Relaxed structures from a DFT study of the Σ51 (551)[1-10] symmetric tilt grain boundary in CsCl-type RuAl

They can include metastable forms and reference structures, such as a clean host or a free molecule. Learned potentials proposed many of the starting structures, and made any amorphous part.

The cleaved cell (60 Al and 60 Ru atoms, net moment 3.4 μB), relaxed in r2SCAN:
120
Lattice="4.2186 0 0 2.1093 15.0636 0 0 0 38.6249" pbc="T T F"
Al 2.11 8.336 6.733
Ru 4.219 9.712 6.821
Al 2.11 11.17 7.068
Ru 4.219 12.602 7.209
Al 2.11 14.057 7.44
Ru 2.11 0.458 7.587
Al 4.219 1.919 7.809
Ru 2.11 3.425 7.974
Al 4.219 4.877 8.199
Ru 2.11 6.404 8.341
Al 4.219 7.934 8.651
Ru 2.11 9.406 8.946
Al 4.219 10.865 9.115
Ru 2.11 12.318 9.336
Al 4.219 13.762 9.488
Ru 4.219 0.161 9.705
Al 2.11 1.638 9.846
Ru 4.219 3.111 10.059
Al 2.11 4.605 10.234
Ru 4.219 6.125 10.438
Al 2.11 7.606 10.702
Ru 4.219 9.093 10.976
Al 2.11 10.586 11.237
Ru 4.219 12.015 11.437
Al 2.11 13.447 11.628
Ru 4.219 14.918 11.767
Al 4.219 1.317 11.941
Ru 2.11 2.822 12.107
Al 4.219 4.335 12.279
Ru 2.11 5.825 12.478
Al 4.219 7.341 12.782
Ru 2.11 8.838 13.07
Al 4.219 10.284 13.366
Ru 2.11 11.703 13.635
Al 4.219 13.135 13.779
Ru 2.11 14.599 13.895
Al 2.11 0.994 13.998
Ru 4.219 2.529 14.137
Al 2.11 4.067 14.321
Ru 4.219 5.528 14.521
Al 2.11 7.03 14.725
Ru 4.219 8.535 15.223
Al 2.11 9.972 15.596
Ru 4.219 11.401 15.863
Al 2.11 12.854 16.015
Ru 4.219 14.341 16.038
Al 4.219 0.753 16.082
Ru 2.11 2.273 16.12
Al 4.219 3.796 16.314
Ru 2.11 5.334 16.577
Al 4.219 6.625 16.745
Ru 2.11 7.941 17.249
Al 4.219 9.659 17.786
Al 2.11 3.55 18.143
Al 2.11 0.684 18.175
Ru 4.219 2.14 18.168
Ru 2.11 11.121 18.249
Al 4.219 12.73 18.174
Ru 2.11 14.24 18.193
Al 4.219 6.859 19.398
Ru 2.11 8.541 19.51
Ru 2.11 5.547 19.559
Al 4.219 3.983 19.918
Ru 2.11 2.419 20.205
Al 4.219 0.871 20.279
Al 2.11 13.044 20.44
Ru 4.219 14.477 20.35
Ru 4.219 11.601 20.558
Ru 4.219 8.726 21.025
Al 2.11 10.38 21.059
Al 2.11 7.11 21.609
Ru 4.219 5.736 21.704
Al 2.11 4.284 21.936
Ru 4.219 2.74 22.139
Al 2.11 1.2 22.358
Ru 2.11 14.815 22.497
Al 4.219 13.355 22.63
Ru 2.11 11.965 22.87
Al 4.219 10.469 23.022
Ru 2.11 8.997 23.259
Al 4.219 7.539 23.515
Ru 2.11 6.017 23.843
Al 4.219 4.534 23.989
Ru 2.11 3.047 24.209
Al 4.219 1.562 24.389
Ru 2.11 0.075 24.595
Al 2.11 13.67 24.792
Ru 4.219 12.204 24.953
Al 2.11 10.731 25.174
Ru 4.219 9.296 25.361
Al 2.11 7.822 25.645
Ru 4.219 6.318 25.84
Al 2.11 4.829 26.137
Ru 4.219 3.354 26.281
Al 2.11 1.887 26.491
Ru 4.219 0.377 26.642
Al 4.219 13.964 26.859
Ru 2.11 12.49 27.066
Al 4.219 11.017 27.289
Ru 2.11 9.578 27.503
Al 4.219 8.131 27.601
Ru 2.11 6.62 28.041
Al 4.219 5.134 28.107
Al 4.219 2.088 28.479
Ru 2.11 3.669 28.472
Ru 2.11 0.675 28.727
Al 2.11 14.267 28.933
Ru 4.219 12.799 29.108
Al 2.11 11.336 29.378
Ru 4.219 9.814 29.648
Al 2.11 8.44 29.806
Ru 4.219 7.02 29.991
Ru 4.219 3.819 30.437
Al 2.11 5.456 30.393
Al 2.11 2.368 30.641
Ru 4.219 0.983 30.833
Al 4.219 14.581 30.984
Ru 2.11 13.138 31.219
Al 4.219 11.72 31.308
Ru 4.219 5.647 31.892

The cleaved cell (60 Al and 60 Ru atoms, net moment 4.5 μB), relaxed in r2SCAN under constraints:
120
Lattice="4.2186 0 0 2.1093 15.0636 0 0 0 38.6249" pbc="T T F"
Ru 4.219 6.959 6.967
Al 2.109 8.505 6.967
Ru 4.219 9.809 7.202
Al 2.109 11.28 7.416
Ru 4.219 12.696 7.588
Al 2.109 14.146 7.8
Ru 2.109 0.541 7.948
Al 4.219 2 8.149
Ru 2.109 3.499 8.28
Ru 2.109 6.519 8.547
Al 4.219 4.928 8.555
Al 4.219 8.109 9.145
Ru 2.109 9.513 9.299
Al 4.219 10.971 9.515
Ru 2.109 12.409 9.708
Al 4.219 13.858 9.876
Ru 4.219 0.265 10.057
Al 2.109 1.744 10.186
Ru 4.219 3.217 10.386
Al 2.109 4.722 10.539
Ru 4.219 6.208 10.806
Al 2.109 7.702 11.075
Ru 4.219 9.194 11.397
Al 2.109 10.67 11.619
Ru 4.219 12.119 11.825
Al 2.109 13.572 11.977
Ru 2.109 0 12.133
Al 4.219 1.468 12.284
Ru 2.109 2.94 12.423
Al 4.219 4.398 12.63
Ru 2.109 5.884 12.837
Al 4.219 7.404 13.175
Ru 2.109 8.905 13.472
Al 4.219 10.377 13.776
Ru 2.109 11.836 13.969
Al 4.219 13.256 14.142
Ru 2.109 14.725 14.239
Al 2.109 1.128 14.351
Ru 4.219 2.637 14.514
Al 2.109 4.145 14.704
Ru 4.219 5.604 14.916
Al 2.109 7.043 15.072
Ru 4.219 8.63 15.674
Al 2.109 10.175 15.86
Ru 4.219 11.494 16.24
Al 2.109 12.958 16.34
Al 4.219 0.832 16.43
Ru 4.219 14.426 16.386
Ru 2.109 2.35 16.501
Al 4.219 3.878 16.721
Ru 2.109 5.426 17.015
Al 4.219 6.702 17.189
Ru 2.109 8.204 17.393
Al 2.109 0.703 18.539
Ru 4.219 2.15 18.539
Al 2.109 3.566 18.539
Al 4.219 9.785 18.539
Ru 2.109 11.221 18.539
Al 4.219 12.792 18.539
Ru 2.109 14.283 18.539
Ru 2.109 8.204 19.685
Al 4.219 6.702 19.89
Ru 2.109 5.426 20.064
Al 4.219 3.878 20.357
Al 4.219 0.832 20.648
Ru 2.109 2.35 20.578
Al 2.109 12.958 20.739
Ru 4.219 14.426 20.692
Ru 4.219 11.494 20.838
Al 2.109 10.175 21.218
Ru 4.219 8.63 21.405
Al 2.109 7.043 22.006
Ru 4.219 5.604 22.162
Al 2.109 4.145 22.374
Ru 4.219 2.637 22.564
Al 2.109 1.128 22.727
Ru 2.109 14.725 22.839
Al 4.219 13.256 22.936
Ru 2.109 11.836 23.109
Al 4.219 10.377 23.303
Ru 2.109 8.905 23.607
Al 4.219 7.404 23.903
Ru 2.109 5.884 24.241
Al 4.219 4.398 24.448
Ru 2.109 2.94 24.655
Al 4.219 1.468 24.795
Ru 2.109 0 24.945
Al 2.109 13.566 25.12
Ru 4.219 12.103 25.267
Al 2.109 10.648 25.499
Ru 4.219 9.191 25.727
Al 2.109 7.743 25.981
Ru 4.219 6.225 26.239
Al 2.109 4.717 26.497
Ru 4.219 3.236 26.703
Al 2.109 1.75 26.881
Ru 4.219 0.283 27.047
Al 4.219 13.866 27.198
Ru 2.109 12.396 27.413
Al 4.219 10.928 27.629
Ru 2.109 9.478 27.862
Al 4.219 8.006 28.054
Ru 2.109 6.513 28.285
Al 4.219 5.031 28.542
Ru 2.109 3.542 28.74
Al 4.219 2.057 28.969
Ru 2.109 0.586 29.115
Al 2.109 14.174 29.319
Ru 4.219 12.714 29.458
Al 2.109 11.251 29.726
Ru 4.219 9.738 29.995
Al 2.109 8.26 30.133
Ru 4.219 6.821 30.36
Al 2.109 5.329 30.572
Ru 4.219 3.847 30.827
Al 2.109 2.35 30.993
Ru 4.219 0.875 31.223
Al 4.219 14.48 31.356
Ru 2.109 13.018 31.59
Al 4.219 11.635 31.658

The cleaved cell (60 Al and 60 Ru atoms, net moment 2 μB), relaxed in r2SCAN under constraints:
120
Lattice="4.2186 0 0 2.1093 15.0636 0 0 0 38.6249" pbc="T T F"
Al 2.109 8.447 6.742
Ru 4.219 9.816 6.84
Al 2.109 11.268 7.081
Ru 4.219 12.698 7.224
Al 2.109 14.149 7.44
Ru 2.109 0.545 7.572
Al 4.219 2.019 7.776
Ru 2.109 3.532 7.939
Al 4.219 4.997 8.181
Ru 2.109 6.518 8.337
Al 4.219 8.04 8.677
Ru 2.109 9.507 8.962
Al 4.219 10.961 9.143
Ru 2.109 12.419 9.345
Al 4.219 13.866 9.504
Ru 4.219 0.273 9.69
Al 2.109 1.747 9.811
Ru 4.219 3.221 10.019
Al 2.109 4.713 10.198
Ru 4.219 6.22 10.445
Al 2.109 7.705 10.719
Ru 4.219 9.185 11.008
Al 2.109 10.671 11.257
Ru 4.219 12.118 11.453
Al 2.109 13.575 11.61
Ru 2.109 0 11.765
Al 4.219 1.468 11.916
Ru 2.109 2.94 12.055
Al 4.219 4.398 12.262
Ru 2.109 5.884 12.469
Al 4.219 7.404 12.807
Ru 2.109 8.905 13.104
Al 4.219 10.377 13.408
Ru 2.109 11.836 13.601
Al 4.219 13.256 13.774
Ru 2.109 14.725 13.871
Al 2.109 1.128 13.983
Ru 4.219 2.637 14.146
Al 2.109 4.145 14.337
Ru 4.219 5.604 14.548
Al 2.109 7.043 14.704
Ru 4.219 8.63 15.306
Al 2.109 10.175 15.492
Ru 4.219 11.494 15.873
Al 2.109 12.958 15.972
Ru 4.219 14.426 16.018
Al 4.219 0.832 16.063
Ru 2.109 2.35 16.133
Al 4.219 3.878 16.353
Ru 2.109 5.426 16.647
Al 4.219 6.702 16.821
Ru 2.109 8.204 17.025
Al 2.109 0.703 18.171
Ru 4.219 2.15 18.171
Al 2.109 3.566 18.171
Al 4.219 9.785 18.171
Ru 2.109 11.221 18.171
Al 4.219 12.792 18.171
Ru 2.109 14.283 18.171
Ru 2.109 8.204 19.318
Al 4.219 6.702 19.522
Ru 2.109 5.426 19.696
Al 4.219 3.878 19.989
Ru 2.109 2.35 20.21
Al 4.219 0.832 20.28
Ru 4.219 14.426 20.324
Al 2.109 12.958 20.371
Ru 4.219 11.494 20.47
Al 2.109 10.175 20.85
Ru 4.219 8.63 21.037
Al 2.109 7.043 21.638
Ru 4.219 5.604 21.794
Al 2.109 4.145 22.006
Ru 4.219 2.637 22.197
Al 2.109 1.128 22.359
Ru 2.109 14.725 22.472
Al 4.219 13.256 22.569
Ru 2.109 11.836 22.742
Al 4.219 10.377 22.935
Ru 2.109 8.905 23.239
Al 4.219 7.404 23.535
Ru 2.109 5.884 23.873
Al 4.219 4.398 24.081
Ru 2.109 2.94 24.288
Al 4.219 1.468 24.427
Ru 2.109 0 24.578
Al 2.109 13.556 24.732
Ru 4.219 12.104 24.892
Al 2.109 10.648 25.119
Ru 4.219 9.201 25.324
Al 2.109 7.719 25.631
Ru 4.219 6.218 25.872
Al 2.109 4.729 26.185
Ru 4.219 3.245 26.342
Al 2.109 1.77 26.53
Ru 4.219 0.259 26.642
Al 4.219 13.853 26.829
Ru 2.109 12.39 27.022
Al 4.219 10.926 27.246
Ru 2.109 9.484 27.466
Al 4.219 8.048 27.589
Al 4.219 5.038 28.141
Ru 2.109 6.53 28.053
Al 4.219 1.959 28.509
Ru 2.109 3.559 28.516
Ru 2.109 0.553 28.737
Al 2.109 14.146 28.924
Ru 4.219 12.687 29.085
Al 2.109 11.238 29.338
Ru 4.219 9.72 29.616
Al 2.109 8.362 29.795
Ru 4.219 6.941 29.992
Al 2.109 5.365 30.4
Ru 4.219 3.703 30.458
Al 2.109 2.239 30.666
Ru 4.219 0.853 30.847
Al 4.219 14.45 30.984
Ru 2.109 13.011 31.205
Al 4.219 11.603 31.287
Ru 4.219 5.552 31.883
